Relaxed structures from a DFT study of the reaction HCl* → Cl* + H* on Mo(110) precovered with 8.0 N per nm²

They can include metastable forms and reference structures, such as a clean host or a free molecule. Learned potentials proposed many of the starting structures, and made any amorphous part.

A slab (Mo64N9), relaxed in rev-vdW-DF2 with the first 32 atoms held:
73
Lattice="10.9074 0 0 -3.6358 10.2836 0 0 0 22.5" pbc="T T F"
Mo 0 0 6
Mo 2.727 0 6
Mo 5.454 0 6
Mo 8.181 0 6
Mo -0.909 2.571 6
Mo 1.818 2.571 6
Mo 4.545 2.571 6
Mo 7.272 2.571 6
Mo -1.818 5.142 6
Mo 0.909 5.142 6
Mo 3.636 5.142 6
Mo 6.363 5.142 6
Mo -2.727 7.713 6
Mo 0 7.713 6
Mo 2.727 7.713 6
Mo 5.454 7.713 6
Mo 0.909 1.285 8.226
Mo 3.636 1.285 8.226
Mo 6.363 1.285 8.226
Mo 9.089 1.285 8.226
Mo 0 3.856 8.226
Mo 2.727 3.856 8.226
Mo 5.454 3.856 8.226
Mo 8.181 3.856 8.226
Mo -0.909 6.427 8.226
Mo 1.818 6.427 8.226
Mo 4.545 6.427 8.226
Mo 7.272 6.427 8.226
Mo -1.818 8.998 8.226
Mo 0.909 8.998 8.226
Mo 3.636 8.998 8.226
Mo 6.363 8.998 8.226
Mo 1.83 2.548 10.434
Mo -0.896 2.576 10.446
Mo 7.272 2.612 10.446
Mo -1.819 5.148 10.424
Mo 3.643 5.142 10.391
Mo 1.809 10.278 10.392
Mo 0.002 0.001 10.459
Mo 4.554 2.57 10.543
Mo 0.946 5.126 10.453
Mo 6.335 5.161 10.466
Mo -0.002 7.678 10.451
Mo 2.716 7.711 10.543
Mo 5.443 7.748 10.45
Mo 8.163 7.718 10.481
Mo -0.912 10.275 10.507
Mo 4.517 10.281 10.461
Mo 9.072 1.362 12.611
Mo -0.037 3.819 12.626
Mo 7.329 6.455 12.645
Mo 3.781 1.044 12.721
Mo 6.448 1.593 12.705
Mo 2.62 3.571 12.696
Mo 8.142 3.956 12.694
Mo 5.286 4.132 12.736
Mo 2.014 6.183 12.725
Mo -0.826 6.318 12.7
Mo 4.667 6.755 12.712
Mo 0.8 8.704 12.713
Mo -1.863 8.907 12.706
Mo 3.431 9.287 12.745
Mo 0.92 1.185 12.817
Mo 6.278 9.181 12.842
N 5.422 0.025 13.42
N 3.653 5.155 13.396
N 9.722 2.763 13.744
N 2.426 1.983 13.791
N 6.685 3.213 13.771
N 0.638 7.075 13.776
N -2.264 7.258 13.763
N 4.799 8.357 13.807
N -3.198 9.918 13.883
